Relaxed structures: Fd-3m ZrMo2(111) on Fddd RuAl2(001)

3 cells of ZrMo2(111) on 4 of RuAl2(001), with [11-2] along [110]; the film is strained by +1.1% and −1.1% in the plane and −0.2% along its normal. The learned potential PET-MAD placed the film on the substrate, for up to three pairs of terminations. DFT then relaxed up to 6 Å on each side of the interface, with the rest of the substrate held and the rest of the film rigid, and the same atoms of each slab alone.

The interface (88 Al, 36 Mo, 44 Ru and 18 Zr atoms), relaxed in r2SCAN+rVV10:
186
Lattice="9.2459 0 0 4.4688 8.0941 0 0 0 50.4" pbc="T T F"
Al 3.486 0.654 7.462
Al 8.109 0.654 7.462
Al 3.365 3.387 7.459
Al 7.988 3.387 7.459
Al 5.72 4.701 7.462
Al 10.343 4.701 7.462
Al 5.599 7.434 7.459
Al 10.222 7.434 7.459
Ru 1.117 2.02 7.661
Ru 5.74 2.02 7.661
Ru 3.351 6.067 7.661
Ru 7.974 6.067 7.661
Al 2.26 1.321 9.728
Al 6.883 1.321 9.728
Al 4.587 2.719 9.727
Al 9.21 2.719 9.727
Al 4.494 5.368 9.728
Al 9.117 5.368 9.728
Al 6.821 6.766 9.727
Al 11.444 6.766 9.727
Ru 2.232 4.043 9.805
Ru 6.855 4.043 9.805
Ru 4.466 8.09 9.805
Ru 9.089 8.09 9.805
Al 4.566 1.334 11.934
Al 9.189 1.334 11.934
Al 2.29 2.709 11.933
Al 6.913 2.709 11.933
Al 6.8 5.381 11.934
Al 11.423 5.381 11.934
Al 4.525 6.756 11.933
Al 9.148 6.756 11.933
Ru 4.545 4.045 11.963
Ru 9.168 4.045 11.963
Ru 6.779 8.092 11.963
Ru 11.402 8.092 11.963
Al 1.172 0.692 14.124
Al 5.795 0.692 14.124
Ru 3.429 2.024 14.124
Ru 8.052 2.024 14.124
Al 5.686 3.356 14.124
Al 10.309 3.356 14.124
Al 3.406 4.739 14.124
Al 8.029 4.739 14.124
Ru 5.663 6.071 14.124
Ru 10.286 6.071 14.124
Al 7.92 7.403 14.124
Al 12.543 7.403 14.124
Al 3.483 0.692 16.317
Al 8.106 0.692 16.317
Ru 1.117 2.024 16.317
Ru 5.74 2.024 16.317
Al 3.374 3.356 16.317
Al 7.997 3.356 16.317
Al 5.718 4.739 16.317
Al 10.341 4.739 16.317
Ru 3.352 6.071 16.317
Ru 7.975 6.071 16.317
Al 5.609 7.403 16.317
Al 10.232 7.403 16.317
Ru 0 0 18.51
Ru 4.623 0 18.51
Al 2.257 1.332 18.51
Al 6.88 1.332 18.51
Al 4.6 2.715 18.51
Al 9.223 2.715 18.51
Ru 2.234 4.047 18.51
Ru 6.857 4.047 18.51
Al 4.492 5.379 18.51
Al 9.114 5.379 18.51
Al 6.835 6.762 18.51
Al 11.458 6.762 18.51
Ru 2.312 0 20.703
Ru 6.934 0 20.703
Al 4.569 1.332 20.703
Al 9.191 1.332 20.703
Al 2.289 2.715 20.703
Al 6.912 2.715 20.703
Ru 4.546 4.047 20.703
Ru 9.169 4.047 20.703
Al 6.803 5.379 20.703
Al 11.426 5.379 20.703
Al 4.523 6.762 20.703
Al 9.146 6.762 20.703
Al 1.172 0.692 22.896
Al 5.795 0.692 22.896
Ru 3.429 2.024 22.896
Ru 8.052 2.024 22.896
Al 5.686 3.356 22.896
Al 10.309 3.356 22.896
Al 3.406 4.739 22.896
Al 8.029 4.739 22.896
Ru 5.663 6.071 22.896
Ru 10.286 6.071 22.896
Al 7.92 7.403 22.896
Al 12.543 7.403 22.896
Al 3.475 0.697 25.099
Al 8.111 0.691 25.086
Ru 1.119 2.026 25.088
Ru 5.743 2.024 25.088
Al 3.387 3.353 25.101
Al 7.992 3.358 25.084
Al 5.713 4.742 25.096
Al 10.352 4.738 25.085
Ru 3.358 6.071 25.088
Ru 7.972 6.075 25.088
Al 5.617 7.4 25.094
Al 10.223 7.406 25.085
Ru 4.625 0.013 27.283
Al 6.882 1.342 27.278
Al 2.264 1.377 27.316
Al 4.603 2.677 27.319
Al 9.231 2.724 27.266
Ru 2.24 4.048 27.284
Ru 6.861 4.057 27.28
Al 4.492 5.389 27.31
Al 9.123 5.381 27.263
Al 6.846 6.764 27.311
Al 11.46 6.777 27.261
Ru 4.475 8.089 27.277
Al 9.181 1.29 29.424
Al 11.454 5.419 29.432
Al 9.084 6.755 29.429
Ru 2.322 0.059 29.485
Al 6.934 2.765 29.455
Ru 4.522 4.007 29.478
Ru 9.177 4.067 29.452
Ru 11.39 8.087 29.461
Al 2.159 2.779 29.637
Al 6.746 5.38 29.572
Al 4.576 6.763 29.579
Al 4.686 1.271 29.659
Mo 8.077 1.927 31.743
Mo 8.032 4.601 31.74
Mo 10.202 6.028 31.727
Mo 12.45 7.396 31.741
Mo 1.064 0.562 31.773
Mo 3.418 2.053 31.845
Mo 5.702 3.386 31.775
Mo 3.385 4.726 31.758
Mo 7.863 7.267 31.799
Zr 5.71 0.63 33.256
Zr 10.334 3.302 33.273
Zr 5.624 6.006 33.369
Mo 2.66 0.605 33.942
Mo 7.217 3.287 33.968
Mo 11.782 5.998 33.97
Zr 8.82 0.618 34.466
Zr 4.156 3.321 34.485
Zr 8.726 6.006 34.46
Mo 4.218 0.605 36.102
Mo 6.487 1.942 36.102
Mo 1.866 1.966 36.111
Mo 8.777 3.299 36.101
Mo 11.061 4.644 36.102
Mo 6.453 4.673 36.114
Mo 4.113 6.016 36.118
Mo 6.4 7.359 36.095
Mo 11.011 7.354 36.102
Zr 8.841 0.607 37.748
Zr 4.167 3.305 37.748
Zr 8.738 6.003 37.748
Mo 5.759 0.609 38.303
Mo 10.331 3.307 38.303
Mo 5.657 6.005 38.303
Zr 2.68 0.607 38.828
Zr 7.252 3.305 38.828
Zr 11.823 6.003 38.828
Mo 7.306 0.601 40.458
Mo 4.973 1.945 40.463
Mo 9.594 1.951 40.456
Mo 2.631 3.299 40.458
Mo 4.92 4.649 40.456
Mo 9.545 4.643 40.463
Mo 7.203 5.997 40.458
Mo 4.871 7.341 40.463
Mo 9.491 7.347 40.456
Zr 2.686 0.595 42.058
Zr 7.258 3.293 42.058
Zr 11.829 5.991 42.058
Mo 8.852 0.582 42.523
Mo 4.178 3.28 42.523
Mo 8.749 5.978 42.523
Zr 5.771 0.585 42.998
Zr 10.342 3.283 42.998
Zr 5.668 5.981 42.998

The strained slab of Fd-3m ZrMo2(111) alone (36 Mo and 18 Zr atoms), relaxed in r2SCAN+rVV10:
54
Lattice="9.2459 0 0 4.4688 8.0941 0 0 0 25.6" pbc="T T F"
Mo 8.141 1.802 7.109
Mo 3.488 2.218 7.158
Mo 10.028 6.081 7.156
Mo 1.12 0.806 7.349
Mo 5.706 3.215 7.325
Mo 3.187 4.625 7.349
Mo 8.084 4.616 7.325
Mo 8.067 7.501 7.347
Mo 12.413 7.478 7.348
Zr 5.64 6.043 8.598
Zr 5.732 0.666 8.771
Zr 10.304 3.363 8.771
Mo 7.23 3.348 9.339
Mo 2.664 0.665 9.357
Mo 11.787 6.05 9.355
Zr 8.827 0.645 9.887
Zr 4.152 3.36 9.897
Zr 8.709 6.049 9.897
Mo 4.205 0.654 11.536
Mo 1.868 2.014 11.535
Mo 6.493 1.994 11.534
Mo 8.773 3.339 11.534
Mo 6.431 4.704 11.532
Mo 11.052 4.696 11.536
Mo 4.114 6.046 11.53
Mo 6.376 7.38 11.531
Mo 10.992 7.399 11.535
Zr 8.826 0.646 13.187
Zr 4.152 3.344 13.187
Zr 8.723 6.042 13.187
Mo 5.744 0.647 13.742
Mo 10.316 3.345 13.742
Mo 5.642 6.043 13.742
Zr 2.665 0.645 14.268
Zr 7.237 3.343 14.268
Zr 11.808 6.041 14.268
Mo 7.291 0.639 15.898
Mo 4.959 1.983 15.903
Mo 9.579 1.99 15.896
Mo 2.616 3.337 15.898
Mo 4.905 4.688 15.896
Mo 9.53 4.681 15.903
Mo 7.188 6.035 15.898
Mo 4.856 7.38 15.903
Mo 9.476 7.386 15.896
Zr 2.671 0.633 17.497
Zr 7.243 3.331 17.497
Zr 11.815 6.029 17.497
Mo 8.837 0.62 17.963
Mo 4.163 3.318 17.963
Mo 8.734 6.016 17.963
Zr 5.756 0.623 18.438
Zr 10.328 3.321 18.438
Zr 5.653 6.019 18.438

The interface (88 Al, 36 Mo, 44 Ru and 18 Zr atoms), relaxed in r2SCAN+rVV10:
186
Lattice="9.2459 0 0 4.4688 8.0941 0 0 0 50.4" pbc="T T F"
Al 3.486 0.654 7.581
Al 8.109 0.654 7.581
Al 3.365 3.387 7.578
Al 7.988 3.387 7.578
Al 5.72 4.701 7.581
Al 10.343 4.701 7.581
Al 5.599 7.434 7.578
Al 10.222 7.434 7.578
Ru 1.117 2.02 7.78
Ru 5.74 2.02 7.78
Ru 3.351 6.067 7.78
Ru 7.974 6.067 7.78
Al 2.26 1.321 9.847
Al 6.883 1.321 9.847
Al 4.587 2.719 9.845
Al 9.21 2.719 9.845
Al 4.494 5.368 9.847
Al 9.117 5.368 9.847
Al 6.821 6.766 9.845
Al 11.444 6.766 9.845
Ru 2.232 4.043 9.924
Ru 6.855 4.043 9.924
Ru 4.466 8.09 9.924
Ru 9.089 8.09 9.924
Al 4.566 1.334 12.052
Al 9.189 1.334 12.052
Al 2.29 2.709 12.052
Al 6.913 2.709 12.052
Ru 4.545 4.045 12.082
Ru 9.168 4.045 12.082
Al 6.8 5.381 12.052
Al 11.423 5.381 12.052
Al 4.525 6.756 12.052
Al 9.148 6.756 12.052
Ru 6.779 8.092 12.082
Ru 11.402 8.092 12.082
Al 1.172 0.692 14.243
Al 5.795 0.692 14.243
Ru 3.429 2.024 14.243
Ru 8.052 2.024 14.243
Al 5.686 3.356 14.243
Al 10.309 3.356 14.243
Al 3.406 4.739 14.243
Al 8.029 4.739 14.243
Ru 5.663 6.071 14.243
Ru 10.286 6.071 14.243
Al 7.92 7.403 14.243
Al 12.543 7.403 14.243
Al 3.483 0.692 16.436
Al 8.106 0.692 16.436
Ru 1.117 2.024 16.436
Ru 5.74 2.024 16.436
Al 3.374 3.356 16.436
Al 7.997 3.356 16.436
Al 5.718 4.739 16.436
Al 10.341 4.739 16.436
Ru 3.352 6.071 16.436
Ru 7.975 6.071 16.436
Al 5.609 7.403 16.436
Al 10.232 7.403 16.436
Ru 0 0 18.629
Ru 4.623 0 18.629
Al 2.257 1.332 18.629
Al 6.88 1.332 18.629
Al 4.6 2.715 18.629
Al 9.223 2.715 18.629
Ru 2.234 4.047 18.629
Ru 6.857 4.047 18.629
Al 4.492 5.379 18.629
Al 9.114 5.379 18.629
Al 6.835 6.762 18.629
Al 11.458 6.762 18.629
Ru 2.312 0 20.822
Ru 6.934 0 20.822
Al 4.569 1.332 20.822
Al 9.191 1.332 20.822
Al 2.289 2.715 20.822
Al 6.912 2.715 20.822
Ru 4.546 4.047 20.822
Ru 9.169 4.047 20.822
Al 6.803 5.379 20.822
Al 11.426 5.379 20.822
Al 4.523 6.762 20.822
Al 9.146 6.762 20.822
Al 1.172 0.692 23.015
Al 5.795 0.692 23.015
Ru 3.429 2.024 23.015
Ru 8.052 2.024 23.015
Al 5.686 3.356 23.015
Al 10.309 3.356 23.015
Al 3.406 4.739 23.015
Al 8.029 4.739 23.015
Ru 5.663 6.071 23.015
Ru 10.286 6.071 23.015
Al 7.92 7.403 23.015
Al 12.543 7.403 23.015
Al 3.474 0.686 25.228
Al 8.136 0.683 25.185
Ru 5.728 2.029 25.198
Ru 10.355 2.026 25.21
Al 3.392 3.341 25.21
Al 8.003 3.353 25.217
Al 10.326 4.744 25.22
Al 5.697 4.757 25.209
Ru 3.357 6.068 25.194
Ru 7.982 6.077 25.216
Al 5.615 7.409 25.229
Al 10.197 7.414 25.189
Al 6.862 1.264 27.294
Ru 2.243 4.003 27.347
Al 11.478 6.837 27.294
Ru 9.238 0.009 27.436
Al 2.254 1.394 27.405
Ru 6.85 4.109 27.35
Al 6.826 6.722 27.419
Ru 4.62 0.004 27.46
Al 4.603 2.691 27.484
Al 9.207 2.696 27.475
Al 4.49 5.409 27.475
Al 9.13 5.425 27.487
Al 6.943 2.714 29.249
Al 11.433 5.394 29.252
Ru 2.294 0.03 29.408
Ru 6.98 -0.001 29.634
Ru 4.54 4.031 29.689
Ru 9.156 4.077 29.697
Al 9.197 1.354 29.836
Al 2.233 2.789 29.818
Al 6.793 5.322 29.83
Al 4.466 6.737 29.841
Al 4.696 1.322 29.859
Al 9.192 6.79 29.866
Zr 6.879 2.687 31.806
Zr 11.486 5.394 31.81
Zr 6.825 8.071 31.83
Mo 3.816 2.697 32.052
Mo 8.394 5.372 32.063
Mo 12.953 8.091 32.098
Zr 9.979 2.705 32.592
Zr 5.308 5.358 32.608
Zr 9.924 8.077 32.636
Mo 3.096 1.346 34.296
Mo 7.713 1.328 34.294
Mo 5.362 2.687 34.302
Mo 3.043 4.03 34.287
Mo 7.668 4.026 34.29
Mo 9.945 5.374 34.302
Mo 7.621 6.711 34.29
Mo 12.24 6.739 34.301
Mo 5.278 8.076 34.307
Zr 10.006 2.676 35.916
Zr 5.332 5.372 35.92
Zr 9.906 8.073 35.923
Mo 6.928 2.673 36.479
Mo 11.499 5.371 36.48
Mo 6.826 8.067 36.465
Zr 3.847 2.672 37.014
Zr 8.419 5.37 37.014
Zr 12.99 8.069 37.014
Mo 1.563 1.321 38.66
Mo 6.185 1.326 38.658
Mo 8.467 2.673 38.66
Mo 6.135 4.019 38.66
Mo 10.756 4.024 38.658
Mo 3.793 5.371 38.66
Mo 6.082 6.722 38.658
Mo 10.707 6.717 38.66
Mo 8.365 8.069 38.66
Zr 3.845 2.678 40.253
Zr 8.417 5.376 40.253
Zr 12.989 8.074 40.253
Mo 10.015 2.679 40.809
Mo 5.341 5.377 40.809
Mo 9.913 8.075 40.809
Zr 6.93 2.676 41.394
Zr 11.502 5.374 41.394
Zr 6.827 8.072 41.394
Mo 9.245 1.278 42.833
Mo 4.57 3.976 42.833
Mo 9.142 6.674 42.833
Mo 4.609 1.365 42.851
Mo 2.364 2.672 42.852
Mo 9.181 4.063 42.851
Mo 6.936 5.37 42.852
Mo 4.506 6.761 42.851
Mo 11.507 8.068 42.852

The strained slab of Fd-3m ZrMo2(111) alone (36 Mo and 18 Zr atoms), relaxed in r2SCAN+rVV10:
54
Lattice="9.2459 0 0 4.4688 8.0941 0 0 0 25.6" pbc="T T F"
Zr 2.334 0.005 7.207
Zr 6.905 2.703 7.209
Zr 11.476 5.401 7.208
Mo 8.493 0.009 7.743
Mo 3.815 2.708 7.742
Mo 8.389 5.409 7.743
Zr 5.416 0.002 8.217
Zr 9.988 2.7 8.217
Zr 5.314 5.398 8.217
Mo 0.8 0.001 9.797
Mo 3.077 1.345 9.796
Mo 7.697 1.36 9.789
Mo 5.371 2.699 9.797
Mo 7.648 4.043 9.797
Mo 3.022 4.058 9.788
Mo 9.942 5.397 9.797
Mo 12.22 6.741 9.796
Mo 7.594 6.756 9.788
Zr 5.414 0.004 11.422
Zr 9.986 2.703 11.422
Zr 5.312 5.401 11.422
Mo 2.331 0.006 11.947
Mo 6.903 2.704 11.948
Mo 11.474 5.402 11.947
Zr 8.498 0.002 12.506
Zr 3.824 2.7 12.506
Zr 8.395 5.399 12.506
Mo 3.872 0.003 14.152
Mo 1.54 1.349 14.152
Mo 6.161 1.354 14.15
Mo 8.444 2.701 14.152
Mo 6.112 4.047 14.152
Mo 10.733 4.052 14.15
Mo 3.77 5.399 14.152
Mo 10.683 6.745 14.152
Mo 6.058 6.75 14.15
Zr 8.496 0.007 15.745
Zr 3.822 2.706 15.745
Zr 8.394 5.404 15.745
Mo 5.42 0.009 16.301
Mo 9.992 2.707 16.301
Mo 5.317 5.405 16.301
Zr 2.335 0.006 16.886
Zr 6.907 2.704 16.886
Zr 11.478 5.402 16.886
Mo 7.015 0.002 18.344
Mo 9.221 1.306 18.324
Mo 4.586 1.393 18.343
Mo 2.341 2.7 18.344
Mo 4.547 4.004 18.324
Mo 9.157 4.091 18.343
Mo 6.912 5.398 18.344
Mo 9.118 6.702 18.324
Mo 4.483 6.789 18.343
